Relaxed structures from a DFT study of O at the Σ5 (001) twist grain boundary in fcc Cu

They can include metastable forms and reference structures, such as a clean host or a free molecule. Learned potentials proposed many of the starting structures, and made any amorphous part.

A periodic cell (Cu150O), relaxed in r2SCAN with the first 20 atoms held:
151
Lattice="5.6536 5.6536 0 -5.6536 5.6536 0 -2.8221 -0.5261 27.4167" pbc="T T T"
Cu 0.778 2.521 0.184
Cu -0.217 4.824 0.183
Cu -3.695 6.005 0.18
Cu 1.959 6.004 0.18
Cu -1.391 6.999 0.187
Cu 4.263 6.999 0.187
Cu 0.778 8.175 0.184
Cu -0.217 10.479 0.183
Cu -1.39 2.632 25.441
Cu -3.695 3.625 25.447
Cu -5.87 4.803 25.442
Cu -0.216 4.804 25.442
Cu -4.876 7.107 25.445
Cu 0.778 7.106 25.445
Cu -1.39 8.286 25.441
Cu -3.695 9.279 25.447
Cu -2.543 0.307 25.665
Cu -2.543 5.96 25.665
Cu -5.37 3.142 27.379
Cu 0.284 3.142 27.379
Cu -0.871 3.124 1.917
Cu -4.212 4.236 1.913
Cu 1.441 4.236 1.914
Cu -1.986 5.351 1.915
Cu 3.668 5.351 1.916
Cu -3.098 7.663 1.915
Cu 2.556 7.662 1.915
Cu -0.872 8.778 1.915
Cu 0.287 0.852 1.979
Cu 0.287 6.505 1.978
Cu -1.415 1.425 3.715
Cu 0.854 2.563 3.713
Cu -2.539 3.686 3.724
Cu 3.114 3.687 3.725
Cu -0.278 4.809 3.713
Cu -3.661 5.947 3.714
Cu 1.993 5.948 3.713
Cu -1.415 7.079 3.712
Cu 0.854 8.217 3.712
Cu -0.278 10.461 3.712
Cu 0.289 0.865 5.491
Cu -0.839 3.127 5.502
Cu -4.232 4.26 5.5
Cu 1.421 4.261 5.501
Cu -1.968 5.388 5.501
Cu 3.686 5.387 5.504
Cu 0.291 6.519 5.491
Cu -3.102 7.65 5.5
Cu 2.551 7.65 5.501
Cu -0.839 8.779 5.5
Cu -1.403 1.436 7.287
Cu 0.858 2.569 7.278
Cu -2.532 3.7 7.282
Cu -0.271 4.833 7.292
Cu -3.666 5.962 7.282
Cu 1.988 5.96 7.283
Cu -1.4 7.088 7.281
Cu 0.858 8.223 7.281
Cu -2.53 9.349 7.284
Cu -0.268 10.483 7.289
Cu -3.093 2.01 9.061
Cu -0.833 3.145 9.07
Cu -4.218 4.278 9.071
Cu 1.439 4.264 9.069
Cu -1.975 5.406 9.074
Cu 3.686 5.394 9.07
Cu -5.358 6.542 9.069
Cu 0.296 6.532 9.07
Cu -3.097 7.658 9.063
Cu -0.84 8.786 9.071
Cu -1.405 1.464 10.845
Cu -5.917 4.839 10.822
Cu -0.257 4.844 10.82
Cu 0.879 8.227 10.82
Cu 0.884 2.577 10.872
Cu -2.542 3.704 10.874
Cu -3.664 6.015 10.883
Cu 2.012 5.98 10.86
Cu -1.418 7.105 10.874
Cu -2.541 9.323 10.881
Cu -0.752 3.206 12.629
Cu 1.43 4.325 12.633
Cu -4.248 4.484 12.647
Cu 3.722 5.32 12.623
Cu -1.935 5.366 12.617
Cu 0.242 6.456 12.617
Cu -5.48 6.575 12.642
Cu -0.851 8.817 12.617
Cu -2.896 1.931 12.751
Cu -3.129 7.648 12.864
O 0.993 8.272 13.409
Cu -0.31 4.775 14.593
Cu -6.001 4.893 14.628
Cu -1.405 2.449 14.792
Cu 1.998 3.658 14.82
Cu -2.609 5.939 14.806
Cu 3.025 5.935 14.81
Cu -4.763 7.117 14.82
Cu -1.511 8.149 14.844
Cu -3.604 3.667 14.854
Cu 0.795 7.012 14.942
Cu -0.851 0.828 16.568
Cu -3.112 1.967 16.612
Cu 0.259 3.118 16.564
Cu -1.967 4.23 16.55
Cu 1.368 5.336 16.582
Cu -4.278 5.356 16.558
Cu -0.888 6.466 16.589
Cu -3.135 7.628 16.63
Cu 0.244 8.791 16.573
Cu -1.977 9.904 16.564
Cu -1.419 2.543 18.363
Cu -3.688 3.676 18.354
Cu 1.961 3.679 18.366
Cu -5.949 4.806 18.371
Cu -0.305 4.795 18.374
Cu -2.564 5.923 18.363
Cu 3.096 5.928 18.36
Cu -4.827 7.063 18.365
Cu 0.824 7.066 18.353
Cu -1.425 8.2 18.366
Cu -0.862 0.853 20.145
Cu -3.124 1.982 20.131
Cu -5.38 3.111 20.149
Cu -1.991 4.24 20.144
Cu -4.252 5.371 20.143
Cu 1.4 5.375 20.137
Cu -0.861 6.507 20.139
Cu -3.124 7.634 20.137
Cu -1.988 9.897 20.144
Cu 0.274 3.11 20.156
Cu -2.555 0.292 21.912
Cu -1.431 2.551 21.925
Cu -3.675 3.681 21.925
Cu -5.945 4.821 21.925
Cu -0.29 4.822 21.922
Cu -2.552 5.945 21.912
Cu -4.813 7.066 21.926
Cu 0.841 7.068 21.924
Cu -1.429 8.205 21.924
Cu -3.674 9.338 21.923
Cu -3.105 1.967 23.719
Cu -5.374 3.123 23.655
Cu 0.28 3.124 23.653
Cu -1.993 4.279 23.715
Cu -4.217 5.394 23.718
Cu 1.435 5.394 23.718
Cu -6.532 6.505 23.716
Cu -0.877 6.505 23.716
Cu -3.104 7.622 23.716
Cu -1.994 9.933 23.716

A periodic cell (Cu149O), relaxed in r2SCAN with the first 20 atoms held:
150
Lattice="5.6536 5.6536 0 -5.6536 5.6536 0 -2.8221 -0.5261 27.4167" pbc="T T T"
Cu 0.778 2.521 0.184
Cu -0.217 4.824 0.183
Cu -3.695 6.005 0.18
Cu 1.959 6.004 0.18
Cu -1.391 6.999 0.187
Cu 4.263 6.999 0.187
Cu 0.778 8.175 0.184
Cu -0.217 10.479 0.183
Cu -1.39 2.632 25.441
Cu -3.695 3.625 25.447
Cu -5.87 4.803 25.442
Cu -0.216 4.804 25.442
Cu -4.876 7.107 25.445
Cu 0.778 7.106 25.445
Cu -1.39 8.286 25.441
Cu -3.695 9.279 25.447
Cu -2.543 0.307 25.665
Cu -2.543 5.96 25.665
Cu -5.37 3.142 27.379
Cu 0.284 3.142 27.379
Cu -0.895 3.136 1.921
Cu -4.238 4.248 1.926
Cu 1.416 4.249 1.924
Cu -2.01 5.364 1.924
Cu 3.644 5.364 1.925
Cu -3.122 7.674 1.922
Cu 2.532 7.673 1.923
Cu -0.894 8.79 1.922
Cu 0.262 0.865 1.988
Cu 0.263 6.519 1.987
Cu -1.461 1.45 3.731
Cu 0.806 2.588 3.728
Cu -2.585 3.71 3.74
Cu 3.067 3.711 3.739
Cu -0.325 4.833 3.73
Cu -3.707 5.971 3.731
Cu 1.945 5.972 3.732
Cu -1.462 7.102 3.727
Cu 0.807 8.242 3.73
Cu -0.326 10.487 3.732
Cu 0.222 0.901 5.517
Cu -0.907 3.164 5.525
Cu -4.299 4.297 5.527
Cu 1.351 4.296 5.526
Cu -2.036 5.422 5.53
Cu 3.614 5.424 5.528
Cu 0.218 6.555 5.515
Cu -3.171 7.684 5.522
Cu 2.482 7.687 5.526
Cu -0.91 8.814 5.524
Cu -1.492 1.482 7.314
Cu 0.77 2.618 7.312
Cu -2.618 3.743 7.319
Cu 3.029 3.746 7.316
Cu -0.358 4.882 7.33
Cu -3.753 6.008 7.319
Cu 1.892 6.009 7.314
Cu -1.498 7.139 7.321
Cu 0.761 8.27 7.314
Cu -0.364 10.529 7.317
Cu -0.93 3.189 9.109
Cu -4.33 4.316 9.1
Cu 1.32 4.33 9.123
Cu -2.08 5.457 9.123
Cu 3.565 5.466 9.108
Cu -5.462 6.592 9.097
Cu 0.172 6.615 9.116
Cu -3.216 7.722 9.113
Cu 2.437 7.72 9.101
Cu -0.954 8.856 9.123
Cu -6.039 4.933 10.84
Cu -1.545 1.498 10.886
Cu 0.771 2.583 10.949
Cu -2.665 3.726 10.892
Cu -0.375 4.92 10.856
Cu -3.791 6.02 10.919
Cu 1.855 6.106 10.911
Cu -1.582 7.21 10.928
Cu -2.686 9.461 10.899
Cu 0.722 8.323 10.965
Cu -0.904 3.211 12.605
Cu 1.219 4.46 12.635
Cu -2.024 5.356 12.628
Cu -4.352 4.417 12.682
Cu 0.033 6.703 12.703
Cu -0.99 9.067 12.661
Cu -3.163 2.066 12.816
Cu -5.771 6.497 12.766
Cu -3.247 7.503 12.863
O 3.053 4.433 13.282
Cu -0.3 4.797 14.597
Cu 3.293 5.898 14.573
Cu -5.754 4.715 14.709
Cu -1.332 2.425 14.771
Cu 2.091 3.536 14.773
Cu -3.509 3.595 14.773
Cu -2.569 5.902 14.835
Cu -4.734 7.022 14.833
Cu 1.037 7.013 14.801
Cu -1.266 7.963 14.761
Cu -0.779 0.759 16.537
Cu -2.994 1.888 16.549
Cu 0.355 3.093 16.514
Cu -1.887 4.184 16.544
Cu 1.522 5.296 16.493
Cu 0.372 8.694 16.532
Cu -1.866 9.83 16.508
Cu -4.179 5.294 16.584
Cu -0.74 6.402 16.553
Cu -3.025 7.591 16.582
Cu -1.333 2.499 18.328
Cu -3.603 3.611 18.331
Cu 2.05 3.64 18.325
Cu -5.872 4.752 18.342
Cu -0.202 4.754 18.339
Cu -2.474 5.888 18.334
Cu 3.181 5.876 18.333
Cu -4.749 7.029 18.329
Cu 0.928 7.008 18.325
Cu -1.331 8.15 18.329
Cu -3.053 1.943 20.115
Cu -5.314 3.073 20.128
Cu 0.34 3.078 20.128
Cu -1.923 4.207 20.116
Cu -4.186 5.335 20.111
Cu 1.47 5.336 20.123
Cu -6.449 6.472 20.119
Cu -0.791 6.47 20.116
Cu -3.058 7.604 20.106
Cu -1.923 9.859 20.122
Cu -2.507 0.266 21.9
Cu -1.383 2.528 21.906
Cu -3.629 3.658 21.907
Cu -5.898 4.797 21.907
Cu -0.246 4.798 21.908
Cu -2.508 5.923 21.893
Cu -4.765 7.043 21.904
Cu 0.887 7.044 21.909
Cu -1.384 8.179 21.907
Cu -3.629 9.311 21.912
Cu -5.35 3.109 23.646
Cu 0.304 3.11 23.646
Cu -3.081 1.956 23.711
Cu -1.97 4.267 23.704
Cu -4.195 5.382 23.709
Cu 1.458 5.383 23.712
Cu -6.506 6.494 23.704
Cu -0.853 6.494 23.705
Cu -3.082 7.608 23.712
Cu -1.968 9.919 23.706

A periodic cell (Cu150O), relaxed in r2SCAN with the first 20 atoms held:
151
Lattice="5.6536 5.6536 0 -5.6536 5.6536 0 -2.8221 -0.5261 27.4167" pbc="T T T"
Cu 0.778 2.521 0.184
Cu -0.217 4.824 0.183
Cu -3.695 6.005 0.18
Cu 1.959 6.004 0.18
Cu -1.391 6.999 0.187
Cu 4.263 6.999 0.187
Cu 0.778 8.175 0.184
Cu -0.217 10.479 0.183
Cu -1.39 2.632 25.441
Cu -3.695 3.625 25.447
Cu -5.87 4.803 25.442
Cu -0.216 4.804 25.442
Cu -4.876 7.107 25.445
Cu 0.778 7.106 25.445
Cu -1.39 8.286 25.441
Cu -3.695 9.279 25.447
Cu -2.543 0.307 25.665
Cu -2.543 5.96 25.665
Cu -5.37 3.142 27.379
Cu 0.284 3.142 27.379
Cu -0.876 3.122 1.915
Cu -4.218 4.234 1.915
Cu 1.436 4.233 1.913
Cu -1.991 5.348 1.915
Cu 3.663 5.349 1.915
Cu -3.102 7.66 1.914
Cu 2.55 7.66 1.915
Cu -0.876 8.776 1.915
Cu 0.282 0.85 1.979
Cu 0.282 6.503 1.978
Cu -1.425 1.421 3.713
Cu 0.844 2.559 3.712
Cu -2.548 3.681 3.723
Cu 3.105 3.682 3.723
Cu -0.288 4.805 3.712
Cu -3.67 5.943 3.713
Cu 1.982 5.942 3.713
Cu -1.425 7.074 3.713
Cu 0.843 8.213 3.713
Cu -0.288 10.458 3.713
Cu 0.277 0.859 5.49
Cu -0.852 3.12 5.5
Cu -4.246 4.255 5.499
Cu 1.408 4.252 5.501
Cu -1.983 5.381 5.503
Cu 3.672 5.38 5.501
Cu 0.276 6.511 5.491
Cu -3.116 7.644 5.501
Cu 2.537 7.643 5.5
Cu -0.855 8.773 5.502
Cu -1.419 1.429 7.279
Cu 0.839 2.559 7.285
Cu -2.551 3.689 7.281
Cu -0.289 4.821 7.288
Cu -3.685 5.954 7.284
Cu 1.971 5.951 7.279
Cu -1.421 7.08 7.284
Cu 0.84 8.212 7.277
Cu -2.553 9.343 7.287
Cu -0.289 10.477 7.285
Cu -0.864 3.124 9.071
Cu -4.245 4.251 9.066
Cu 1.405 4.265 9.071
Cu -1.992 5.385 9.065
Cu 3.663 5.397 9.065
Cu -5.385 6.525 9.072
Cu 0.283 6.527 9.064
Cu 2.535 7.65 9.061
Cu -3.12 7.652 9.072
Cu -0.852 8.779 9.062
Cu -5.944 4.822 10.823
Cu -0.3 4.838 10.827
Cu -3.685 5.954 10.846
Cu -1.42 7.09 10.837
Cu -2.553 9.359 10.84
Cu -1.446 1.443 10.874
Cu 0.836 2.572 10.852
Cu -2.567 3.679 10.873
Cu 1.977 5.978 10.874
Cu 0.861 8.209 10.875
Cu -0.843 3.179 12.585
Cu -4.289 4.289 12.607
Cu 3.708 5.355 12.605
Cu -5.436 6.519 12.641
Cu 0.227 6.5 12.603
Cu -3.105 7.663 12.572
Cu 1.408 4.351 12.657
Cu -2.001 5.355 12.673
Cu -0.81 8.777 12.651
Cu -3.123 1.984 12.828
Cu 0.866 2.653 14.253
Cu -3.66 5.988 14.328
Cu -1.464 7.125 14.385
Cu -2.567 9.3 14.371
Cu -5.97 4.718 14.562
Cu -0.32 4.845 14.582
Cu -1.533 2.585 14.787
Cu -3.7 3.607 14.808
Cu 3.116 6.025 14.804
Cu 0.926 7.066 14.803
O -4.69 7.032 15.774
Cu -1.995 4.294 16.528
Cu 1.441 5.322 16.511
Cu -2.928 7.709 16.457
Cu 0.205 8.722 16.518
Cu -0.869 0.859 16.581
Cu -3.122 1.992 16.615
Cu 0.217 3.205 16.581
Cu -4.283 5.237 16.628
Cu -0.778 6.439 16.579
Cu -1.92 9.957 16.586
Cu 1.993 3.671 18.334
Cu -2.542 5.952 18.336
Cu -1.407 8.194 18.346
Cu -1.411 2.561 18.367
Cu -3.686 3.669 18.367
Cu -5.939 4.807 18.395
Cu -0.269 4.806 18.369
Cu 3.109 5.948 18.358
Cu -4.793 7.084 18.402
Cu 0.85 7.063 18.364
Cu -0.85 0.862 20.145
Cu -3.112 1.99 20.141
Cu -1.978 4.253 20.14
Cu -4.231 5.38 20.143
Cu 1.424 5.375 20.141
Cu -0.845 6.505 20.139
Cu -3.1 7.644 20.142
Cu -1.98 9.898 20.142
Cu -5.377 3.109 20.156
Cu 0.292 3.123 20.153
Cu -2.541 0.296 21.913
Cu -1.419 2.558 21.924
Cu -3.667 3.688 21.922
Cu -5.935 4.826 21.923
Cu -0.279 4.824 21.922
Cu -2.542 5.949 21.917
Cu -4.803 7.073 21.928
Cu 0.851 7.068 21.928
Cu -1.42 8.207 21.926
Cu -3.663 9.34 21.929
Cu -3.099 1.971 23.716
Cu -5.368 3.125 23.653
Cu 0.284 3.125 23.655
Cu -1.988 4.28 23.715
Cu -4.214 5.395 23.718
Cu 1.44 5.396 23.718
Cu -6.526 6.508 23.717
Cu -0.871 6.507 23.715
Cu -3.1 7.622 23.719
Cu -1.986 9.935 23.715

A periodic cell (Cu150O), relaxed in r2SCAN with the first 20 atoms held:
151
Lattice="5.6536 5.6536 0 -5.6536 5.6536 0 -2.8221 -0.5261 27.4167" pbc="T T T"
Cu 0.778 2.521 0.184
Cu -0.217 4.824 0.183
Cu -3.695 6.005 0.18
Cu 1.959 6.004 0.18
Cu -1.391 6.999 0.187
Cu 4.263 6.999 0.187
Cu 0.778 8.175 0.184
Cu -0.217 10.479 0.183
Cu -1.39 2.632 25.441
Cu -3.695 3.625 25.447
Cu -5.87 4.803 25.442
Cu -0.216 4.804 25.442
Cu -4.876 7.107 25.445
Cu 0.778 7.106 25.445
Cu -1.39 8.286 25.441
Cu -3.695 9.279 25.447
Cu -2.543 0.307 25.665
Cu -2.543 5.96 25.665
Cu -5.37 3.142 27.379
Cu 0.284 3.142 27.379
Cu -0.872 3.116 1.916
Cu -4.215 4.228 1.913
Cu 1.44 4.228 1.914
Cu -1.988 5.342 1.913
Cu 3.665 5.343 1.915
Cu -3.099 7.653 1.916
Cu 2.554 7.653 1.915
Cu -0.873 8.769 1.916
Cu 0.284 0.844 1.978
Cu 0.285 6.498 1.978
Cu -1.42 1.409 3.713
Cu 0.851 2.547 3.713
Cu -2.544 3.669 3.722
Cu 3.111 3.67 3.724
Cu -0.281 4.793 3.713
Cu -3.666 5.93 3.712
Cu 1.989 5.931 3.714
Cu -1.419 7.061 3.714
Cu 0.85 8.202 3.713
Cu -0.282 10.445 3.712
Cu 0.284 0.84 5.489
Cu -0.846 3.101 5.5
Cu -4.237 4.236 5.502
Cu 1.416 4.237 5.501
Cu -1.974 5.361 5.499
Cu 3.679 5.365 5.502
Cu 0.286 6.495 5.492
Cu -3.108 7.625 5.499
Cu 2.546 7.626 5.502
Cu -0.844 8.756 5.502
Cu -1.408 1.404 7.285
Cu 0.849 2.534 7.277
Cu -2.539 3.665 7.285
Cu -0.278 4.798 7.285
Cu -3.672 5.929 7.28
Cu 1.983 5.931 7.286
Cu -1.41 7.056 7.278
Cu 0.852 8.19 7.285
Cu -2.542 9.321 7.28
Cu -0.277 10.453 7.287
Cu -0.838 3.095 9.069
Cu -4.231 4.235 9.066
Cu 1.42 4.224 9.063
Cu -1.978 5.369 9.067
Cu 3.679 5.357 9.07
Cu -5.359 6.496 9.072
Cu 0.282 6.496 9.065
Cu -3.106 7.624 9.061
Cu 2.551 7.623 9.073
Cu -0.853 8.747 9.063
Cu -2.538 3.669 10.847
Cu -5.925 4.785 10.828
Cu -0.279 4.8 10.822
Cu 1.984 5.918 10.841
Cu 0.849 8.187 10.838
Cu -1.405 1.398 10.851
Cu 0.875 2.528 10.873
Cu -3.657 5.944 10.873
Cu -1.432 7.069 10.875
Cu -2.549 9.299 10.873
Cu -3.117 1.962 12.572
Cu -0.788 3.106 12.641
Cu 1.373 4.271 12.605
Cu -1.936 5.337 12.606
Cu -5.382 6.447 12.585
Cu 0.239 6.503 12.649
Cu -0.798 8.779 12.603
Cu -4.223 4.273 12.674
Cu 3.674 5.276 12.659
Cu -3.104 7.644 12.827
Cu -1.437 1.321 14.257
Cu -2.564 3.643 14.326
Cu 1.992 5.987 14.372
Cu 0.891 8.159 14.384
Cu -5.901 4.786 14.582
Cu -0.257 4.914 14.56
Cu 1.966 3.61 14.804
Cu -2.525 6.027 14.806
Cu -4.691 7.052 14.785
Cu -1.499 8.224 14.804
O -1.535 2.603 15.775
Cu -3.3 1.932 16.459
Cu -4.229 5.346 16.529
Cu -0.775 6.571 16.515
Cu -2.013 9.972 16.511
Cu -0.785 0.78 16.584
Cu 0.298 3.126 16.579
Cu -1.941 4.399 16.627
Cu 1.35 5.335 16.587
Cu -3.102 7.646 16.614
Cu 0.208 8.856 16.578
Cu -3.683 3.688 18.339
Cu 3.089 5.969 18.333
Cu 0.837 7.103 18.345
Cu -1.433 2.559 18.402
Cu 1.976 3.693 18.359
Cu -5.951 4.834 18.37
Cu -0.283 4.832 18.396
Cu -2.537 5.971 18.365
Cu -4.811 7.082 18.367
Cu -1.419 8.235 18.363
Cu -0.861 0.868 20.143
Cu -3.126 2 20.143
Cu -1.991 4.263 20.143
Cu -4.242 5.389 20.14
Cu 1.414 5.397 20.142
Cu -0.845 6.537 20.146
Cu -3.112 7.653 20.14
Cu -1.991 9.921 20.141
Cu -5.377 3.14 20.15
Cu 0.281 3.13 20.154
Cu -2.55 0.306 21.919
Cu -1.427 2.566 21.928
Cu -3.671 3.697 21.929
Cu -5.942 4.837 21.922
Cu -0.287 4.835 21.922
Cu -2.545 5.959 21.912
Cu -4.809 7.079 21.924
Cu 0.845 7.084 21.926
Cu -1.425 8.223 21.929
Cu -3.671 9.35 21.923
Cu -3.102 1.975 23.719
Cu -5.373 3.131 23.655
Cu 0.282 3.131 23.653
Cu -1.99 4.287 23.717
Cu -4.217 5.402 23.717
Cu 1.436 5.401 23.717
Cu -6.528 6.513 23.716
Cu -0.875 6.514 23.715
Cu -3.103 7.629 23.715
Cu -1.991 9.941 23.717

A periodic cell (Cu150), relaxed in r2SCAN with the first 20 atoms held:
150
Lattice="5.6536 5.6536 0 -5.6536 5.6536 0 -2.8221 -0.5261 27.4167" pbc="T T T"
Cu 0.778 2.521 0.184
Cu -0.217 4.824 0.183
Cu -3.695 6.005 0.18
Cu 1.959 6.004 0.18
Cu -1.391 6.999 0.187
Cu 4.263 6.999 0.187
Cu 0.778 8.175 0.184
Cu -0.217 10.479 0.183
Cu -1.39 2.632 25.441
Cu -3.695 3.625 25.447
Cu -5.87 4.803 25.442
Cu -0.216 4.804 25.442
Cu -4.876 7.107 25.445
Cu 0.778 7.106 25.445
Cu -1.39 8.286 25.441
Cu -3.695 9.279 25.447
Cu -2.543 0.307 25.665
Cu -2.543 5.96 25.665
Cu -5.37 3.142 27.379
Cu 0.284 3.142 27.379
Cu -0.874 3.119 1.923
Cu -4.217 4.231 1.921
Cu 1.437 4.231 1.921
Cu -1.99 5.347 1.922
Cu 3.664 5.347 1.922
Cu -3.102 7.657 1.924
Cu 2.552 7.656 1.922
Cu -0.874 8.773 1.923
Cu 0.283 0.848 1.985
Cu 0.283 6.502 1.985
Cu -1.423 1.416 3.728
Cu 0.846 2.555 3.727
Cu -2.546 3.677 3.737
Cu 3.108 3.677 3.738
Cu -0.285 4.8 3.727
Cu -3.669 5.937 3.727
Cu 1.985 5.938 3.728
Cu -1.422 7.069 3.728
Cu 0.847 8.208 3.728
Cu -0.285 10.453 3.727
Cu 0.279 0.851 5.512
Cu -0.851 3.112 5.524
Cu -4.243 4.246 5.523
Cu 1.41 4.247 5.522
Cu -1.979 5.373 5.522
Cu 3.673 5.375 5.524
Cu 0.28 6.505 5.513
Cu -3.113 7.636 5.52
Cu 2.54 7.637 5.523
Cu -0.85 8.766 5.522
Cu -1.416 1.418 7.313
Cu 0.845 2.548 7.307
Cu -2.547 3.68 7.314
Cu -0.285 4.812 7.315
Cu -3.678 5.944 7.308
Cu 1.974 5.944 7.313
Cu -1.417 7.072 7.308
Cu 0.844 8.203 7.313
Cu -2.548 9.333 7.31
Cu -0.285 10.466 7.315
Cu -0.846 3.113 9.101
Cu 1.413 4.24 9.102
Cu -4.242 4.253 9.102
Cu -1.987 5.386 9.103
Cu 3.668 5.374 9.101
Cu -5.367 6.514 9.104
Cu 0.273 6.512 9.103
Cu -3.114 7.64 9.101
Cu 2.54 7.639 9.106
Cu -0.859 8.766 9.103
Cu -1.414 1.42 10.887
Cu 0.863 2.545 10.92
Cu -2.546 3.686 10.885
Cu -5.942 4.814 10.868
Cu -0.287 4.814 10.868
Cu 1.972 5.942 10.886
Cu -3.671 5.962 10.919
Cu -1.438 7.086 10.919
Cu 0.84 8.209 10.887
Cu -2.557 9.321 10.918
Cu -3.114 1.989 12.614
Cu 1.368 4.295 12.646
Cu -1.945 5.336 12.644
Cu -5.419 6.471 12.646
Cu -0.811 8.815 12.645
Cu -0.794 3.112 12.715
Cu -4.238 4.309 12.713
Cu 3.662 5.325 12.715
Cu 0.218 6.52 12.714
Cu -3.116 7.644 12.868
Cu -1.484 1.439 14.41
Cu -2.564 3.621 14.408
Cu 1.986 6.017 14.409
Cu 0.908 8.196 14.408
Cu -5.941 4.819 14.621
Cu -0.288 4.817 14.62
Cu 1.989 3.626 14.831
Cu -2.561 6.015 14.829
Cu -4.745 7.097 14.83
Cu -1.483 8.199 14.832
Cu -3.112 1.996 16.369
Cu 0.221 3.118 16.523
Cu -4.236 5.328 16.522
Cu -0.792 6.524 16.521
Cu -1.989 9.969 16.523
Cu -0.806 0.826 16.593
Cu -1.943 4.297 16.591
Cu 1.371 5.344 16.593
Cu -3.113 7.648 16.621
Cu 0.238 8.818 16.591
Cu -2.555 0.318 18.312
Cu -1.433 2.553 18.314
Cu -3.669 3.672 18.314
Cu 1.974 3.693 18.346
Cu -2.544 5.95 18.344
Cu -4.811 7.083 18.347
Cu 0.863 7.093 18.313
Cu -1.412 8.217 18.346
Cu -5.937 4.821 18.364
Cu -0.285 4.821 18.364
Cu -0.857 0.871 20.122
Cu -3.113 1.996 20.123
Cu -5.365 3.123 20.131
Cu 0.276 3.124 20.132
Cu -1.983 4.25 20.121
Cu -4.238 5.381 20.121
Cu 1.416 5.394 20.121
Cu -0.845 6.524 20.122
Cu -3.112 7.649 20.119
Cu -1.982 9.917 20.121
Cu -2.546 0.301 21.904
Cu -1.423 2.561 21.914
Cu -3.667 3.693 21.914
Cu -5.937 4.831 21.907
Cu -0.284 4.831 21.907
Cu -2.544 5.954 21.899
Cu -4.806 7.076 21.909
Cu 0.848 7.078 21.914
Cu -1.421 8.216 21.909
Cu -3.668 9.347 21.908
Cu -5.371 3.129 23.648
Cu 0.284 3.129 23.646
Cu -3.101 1.973 23.712
Cu -1.988 4.285 23.709
Cu -4.216 5.4 23.71
Cu 1.438 5.397 23.711
Cu -6.525 6.51 23.708
Cu -0.873 6.511 23.708
Cu -3.101 7.627 23.708
Cu -1.989 9.937 23.708
